Relaxed structures: P63/mmc K3Sb(0001) on P63/mmc WSe2(0001)

4 cells of K3Sb(0001) on 13 of WSe2(0001), with [1-210] along [7-5-20]; the film is strained by −1.4% and −1.4% in the plane and +0.6% along its normal. The learned potential PET-MAD placed the film on the substrate, for up to three pairs of terminations. DFT then relaxed up to 6 Å on each side of the interface, with the rest of the substrate held and the rest of the film rigid, and the same atoms of each slab alone.

The interface (60 K, 20 Sb, 104 Se and 52 W atoms), relaxed in r2SCAN+rVV10:
236
Lattice="-3.2993 11.4292 0 -8.2483 -8.5719 0 0 0 64" pbc="T T F"
Se -8.242 -4.769 6.503
Se -4.942 -4.769 6.503
Se -9.892 -1.912 6.503
Se -6.592 -1.912 6.503
Se -3.293 -1.912 6.503
Se -8.242 0.946 6.503
Se -4.942 0.946 6.503
Se -1.643 0.946 6.503
Se -9.892 3.803 6.503
Se -6.592 3.803 6.503
Se -3.293 3.803 6.503
Se -4.942 6.66 6.503
Se -3.293 9.518 6.503
W -8.245 -6.674 8.167
W -6.595 -3.817 8.167
W -8.245 -0.959 8.167
W -4.945 -0.959 8.167
W -1.646 -0.959 8.167
W -9.894 1.898 8.167
W -6.595 1.898 8.167
W -3.296 1.898 8.167
W -8.245 4.755 8.167
W -4.945 4.755 8.167
W -1.646 4.755 8.167
W -6.595 7.613 8.167
W -3.296 7.613 8.167
Se -8.245 -4.769 9.827
Se -4.945 -4.769 9.827
Se -9.894 -1.912 9.827
Se -6.595 -1.912 9.827
Se -3.296 -1.912 9.827
Se -8.245 0.945 9.827
Se -4.945 0.945 9.827
Se -1.646 0.945 9.827
Se -9.894 3.803 9.827
Se -6.595 3.803 9.827
Se -3.296 3.803 9.827
Se -4.945 6.66 9.827
Se -3.296 9.517 9.827
Se -8.248 -6.667 13.143
Se -6.599 -3.81 13.143
Se -8.248 -0.952 13.143
Se -4.949 -0.952 13.143
Se -1.65 -0.952 13.143
Se -9.898 1.905 13.143
Se -6.599 1.905 13.143
Se -3.299 1.905 13.143
Se -8.248 4.762 13.143
Se -4.949 4.762 13.143
Se -1.65 4.762 13.143
Se -6.599 7.619 13.143
Se -3.299 7.619 13.143
W -8.248 -4.762 14.809
W -4.949 -4.762 14.809
W -9.898 -1.905 14.809
W -6.599 -1.905 14.809
W -3.299 -1.905 14.809
W -8.248 0.952 14.809
W -4.949 0.952 14.809
W -1.65 0.952 14.809
W -9.898 3.81 14.809
W -6.599 3.81 14.809
W -3.299 3.81 14.809
W -4.949 6.667 14.809
W -3.299 9.524 14.809
Se -8.248 -6.667 16.476
Se -6.599 -3.81 16.476
Se -8.248 -0.952 16.476
Se -4.949 -0.952 16.476
Se -1.65 -0.952 16.476
Se -9.898 1.905 16.476
Se -6.599 1.905 16.476
Se -3.299 1.905 16.476
Se -8.248 4.762 16.476
Se -4.949 4.762 16.476
Se -1.65 4.762 16.476
Se -6.599 7.619 16.476
Se -3.299 7.619 16.476
Se -8.248 -4.762 19.685
Se -4.949 -4.762 19.685
Se -9.898 -1.905 19.685
Se -6.599 -1.905 19.685
Se -3.299 -1.905 19.685
Se -8.248 0.952 19.685
Se -4.949 0.952 19.685
Se -1.65 0.952 19.685
Se -9.898 3.81 19.685
Se -6.599 3.81 19.685
Se -3.299 3.81 19.685
Se -4.949 6.667 19.685
Se -3.299 9.524 19.685
W -8.248 -6.667 21.351
W -6.599 -3.81 21.351
W -8.248 -0.952 21.351
W -4.949 -0.952 21.351
W -1.65 -0.952 21.351
W -9.898 1.905 21.351
W -6.599 1.905 21.351
W -3.299 1.905 21.351
W -8.248 4.762 21.351
W -4.949 4.762 21.351
W -1.65 4.762 21.351
W -6.599 7.619 21.351
W -3.299 7.619 21.351
Se -8.248 -4.762 23.017
Se -4.949 -4.762 23.017
Se -9.898 -1.905 23.017
Se -6.599 -1.905 23.017
Se -3.299 -1.905 23.017
Se -8.248 0.952 23.017
Se -4.949 0.952 23.017
Se -1.65 0.952 23.017
Se -9.898 3.81 23.017
Se -6.599 3.81 23.017
Se -3.299 3.81 23.017
Se -4.949 6.667 23.017
Se -3.299 9.524 23.017
Se -8.24 -6.667 26.28
Se -6.589 -3.808 26.274
Se -8.244 -0.957 26.279
Se -4.945 -0.953 26.274
Se -1.645 -0.965 26.281
Se -9.902 1.898 26.28
Se -6.599 1.904 26.285
Se -3.292 1.903 26.276
Se -8.241 4.757 26.259
Se -4.946 4.755 26.284
Se -1.652 4.762 26.269
Se -6.594 7.611 26.289
Se -3.295 7.619 26.278
W -4.955 -4.79 27.945
W -8.247 -4.743 27.937
W -9.898 -1.912 27.943
W -6.588 -1.906 27.948
W -3.302 -1.901 27.948
W -8.257 0.948 27.947
W -4.939 0.948 27.944
W -1.648 0.942 27.941
W -9.869 3.81 27.941
W -4.929 6.658 27.95
W -6.612 3.82 27.95
W -3.29 3.807 27.95
W -3.296 9.515 27.959
Se -8.23 -6.65 29.578
Se -6.593 -3.812 29.623
Se -8.237 -0.954 29.611
Se -1.646 -0.96 29.625
Se -4.957 -0.946 29.62
Se -9.897 1.907 29.629
Se -6.609 1.904 29.605
Se -3.28 1.901 29.614
Se -8.246 4.758 29.641
Se -4.946 4.752 29.627
Se -1.645 4.754 29.621
Se -6.597 7.594 29.596
Se -3.294 7.614 29.632
K -3.566 -2.223 32.373
K -9.636 -1.897 32.463
K -0.445 0.751 32.475
K -4.995 2.103 32.465
K -8.734 1.566 33.229
K -4.772 5.844 33.23
K -6.968 -4.276 33.291
Sb -7.903 4.784 34.143
Sb -6.263 -0.842 34.192
Sb -2.142 3.43 34.183
Sb -3.808 9.129 34.224
K -2.98 0.119 35.293
K -3.828 -3.52 35.83
K -7.626 -7.48 35.879
K -9.551 -1.797 35.915
K -5.63 2.662 35.895
K -6.248 -0.861 37.725
K -2.124 3.425 37.725
K -7.898 4.854 37.725
K -3.773 9.14 37.725
Sb -7.897 -7.528 39.522
K -7.073 -4.194 39.522
Sb -3.773 -3.242 39.522
Sb -9.547 -1.813 39.522
K -2.949 0.092 39.522
K -8.722 1.521 39.522
Sb -5.423 2.473 39.522
K -4.598 5.806 39.522
K -6.248 -0.861 41.318
K -2.124 3.425 41.318
K -7.898 4.854 41.318
K -3.773 9.14 41.318
K -7.897 -7.528 43.105
K -3.773 -3.242 43.105
K -9.547 -1.813 43.105
K -5.423 2.473 43.105
K -7.073 -4.194 44.901
Sb -6.248 -0.861 44.901
K -2.949 0.092 44.901
K -8.722 1.521 44.901
Sb -2.124 3.425 44.901
Sb -7.898 4.854 44.901
K -4.598 5.806 44.901
Sb -3.773 9.14 44.901
K -7.897 -7.528 46.698
K -3.773 -3.242 46.698
K -9.547 -1.813 46.698
K -5.423 2.473 46.698
K -6.248 -0.861 48.484
K -2.124 3.425 48.484
K -7.898 4.854 48.484
K -3.773 9.14 48.484
Sb -7.897 -7.528 50.281
K -7.073 -4.194 50.281
Sb -3.773 -3.242 50.281
Sb -9.547 -1.813 50.281
K -2.949 0.092 50.281
K -8.722 1.521 50.281
Sb -5.423 2.473 50.281
K -4.598 5.806 50.281
K -6.248 -0.861 52.077
K -2.124 3.425 52.077
K -7.898 4.854 52.077
K -3.773 9.14 52.077
K -7.898 -7.538 53.864
K -3.774 -3.252 53.864
K -9.548 -1.823 53.864
K -5.424 2.463 53.864
K -7.069 -4.192 55.655
Sb -6.248 -0.852 55.7
K -2.944 0.093 55.655
K -8.718 1.522 55.655
Sb -2.124 3.434 55.7
Sb -7.898 4.863 55.7
K -4.594 5.808 55.655
Sb -3.774 9.149 55.7
K -7.896 -7.526 57.454
K -3.772 -3.24 57.454
K -9.546 -1.811 57.454
K -5.422 2.474 57.454

The strained slab of P63/mmc K3Sb(0001) alone (60 K and 20 Sb atoms), relaxed in r2SCAN+rVV10:
80
Lattice="-3.2993 11.4292 0 -8.2483 -8.5719 0 0 0 38.4" pbc="T T F"
K -8.154 -7.599 6.643
K -3.679 -2.944 6.646
K -5.173 2.267 6.64
K -9.506 -1.782 6.668
K -7.024 -4.199 8.295
K -8.685 1.566 8.32
K -4.593 5.809 8.285
Sb -6.204 -0.841 8.417
Sb -2.096 3.421 8.417
Sb -7.867 4.871 8.437
Sb -3.754 9.164 8.414
K -2.918 0.105 9.065
K -7.729 -7.465 10.23
K -3.774 -3.369 10.23
K -9.521 -1.802 10.249
K -5.489 2.594 10.229
K -6.218 -0.842 12.032
K -2.094 3.444 12.032
K -7.868 4.873 12.032
K -3.744 9.159 12.032
Sb -7.868 -7.509 13.828
K -7.043 -4.175 13.828
Sb -3.744 -3.223 13.828
Sb -9.517 -1.794 13.828
K -2.919 0.111 13.828
K -8.693 1.539 13.828
Sb -5.393 2.492 13.828
K -4.568 5.825 13.828
K -6.218 -0.842 15.625
K -2.094 3.444 15.625
K -7.868 4.873 15.625
K -3.744 9.159 15.625
K -7.868 -7.509 17.411
K -3.744 -3.223 17.411
K -9.517 -1.794 17.411
K -5.393 2.492 17.411
K -7.043 -4.175 19.208
Sb -6.218 -0.842 19.208
K -2.919 0.111 19.208
K -8.693 1.539 19.208
Sb -2.094 3.444 19.208
Sb -7.868 4.873 19.208
K -4.568 5.825 19.208
Sb -3.744 9.159 19.208
K -7.868 -7.509 21.004
K -3.744 -3.223 21.004
K -9.517 -1.794 21.004
K -5.393 2.492 21.004
K -6.218 -0.842 22.791
K -2.094 3.444 22.791
K -7.868 4.873 22.791
K -3.744 9.159 22.791
Sb -7.868 -7.509 24.587
K -7.043 -4.175 24.587
Sb -3.744 -3.223 24.587
Sb -9.517 -1.794 24.587
K -2.919 0.111 24.587
K -8.693 1.539 24.587
Sb -5.393 2.492 24.587
K -4.568 5.825 24.587
K -6.218 -0.842 26.384
K -2.094 3.444 26.384
K -7.868 4.873 26.384
K -3.744 9.159 26.384
K -7.868 -7.519 28.17
K -3.744 -3.233 28.17
K -9.518 -1.804 28.17
K -5.394 2.482 28.17
K -7.039 -4.174 29.961
Sb -6.219 -0.833 30.007
K -2.915 0.112 29.961
K -8.688 1.541 29.961
Sb -2.094 3.453 30.007
Sb -7.868 4.882 30.007
K -4.564 5.827 29.961
Sb -3.744 9.168 30.007
K -7.866 -7.507 31.76
K -3.742 -3.221 31.76
K -9.516 -1.793 31.76
K -5.392 2.493 31.76
